Relaxed structures from a DFT study of a 5-layer stack of WSe2 in AbA BcB CbC BaB AcA stacking; sites lettered from the bottom, anions in capitals

They can include metastable forms, forms that only their symmetry keeps from distorting, and reference structures, such as a clean host or a free molecule. Many lattices were held, and may come from another functional.

A free-standing sheet (10 Se and 5 W atoms), relaxed in r2SCAN+rVV10:
15
Lattice="2.8606 -1.6516 0 2.8606 1.6516 0 0 0 44" pbc="T T F"
Se 0 0 7.119
W 1.907 0 8.786
Se 0 0 10.454
Se 1.907 0 13.733
W 3.814 0 15.4
Se 1.907 0 17.069
Se 3.814 0 20.327
W 1.907 0 21.995
Se 3.814 0 23.663
Se 1.907 0 26.935
W 0 0 28.602
Se 1.907 0 30.27
Se 0 0 33.549
W 3.814 0 35.216
Se 0 0 36.883

A free-standing sheet (10 Se and 5 W atoms), relaxed in rev-vdW-DF2:
15
Lattice="2.857 -1.6495 0 2.857 1.6495 0 0 0 44" pbc="T T F"
Se 0 0 7.194
W 1.905 0 8.88
Se 0 0 10.569
Se 1.905 0 13.754
W 3.809 0 15.441
Se 1.905 0 17.131
Se 3.809 0 20.308
W 1.905 0 21.997
Se 3.809 0 23.686
Se 1.905 0 26.872
W 0 0 28.559
Se 1.905 0 30.248
Se 0 0 33.433
W 3.809 0 35.12
Se 0 0 36.807

A free-standing sheet (10 Se and 5 W atoms), relaxed in optB86b-vdW:
15
Lattice="2.855 -1.6483 0 2.855 1.6483 0 0 0 44" pbc="T T F"
Se 0 0 7.168
W 1.903 0 8.855
Se 0 0 10.544
Se 1.903 0 13.742
W 3.807 0 15.43
Se 1.903 0 17.119
Se 3.807 0 20.307
W 1.903 0 21.996
Se 3.807 0 23.685
Se 1.903 0 26.883
W 0 0 28.571
Se 1.903 0 30.261
Se 0 0 33.458
W 3.807 0 35.146
Se 0 0 36.834

A free-standing sheet (10 Se and 5 W atoms), relaxed in LDA:
15
Lattice="2.8167 -1.6262 0 2.8167 1.6262 0 0 0 44" pbc="T T F"
Se 0 0 7.479
W 1.878 0 9.149
Se 0 0 10.823
Se 1.878 0 13.903
W 3.756 0 15.575
Se 1.878 0 17.249
Se 3.756 0 20.32
W 1.878 0 21.994
Se 3.756 0 23.667
Se 1.878 0 26.756
W 0 0 28.427
Se 1.878 0 30.101
Se 0 0 33.181
W 3.756 0 34.853
Se 0 0 36.524
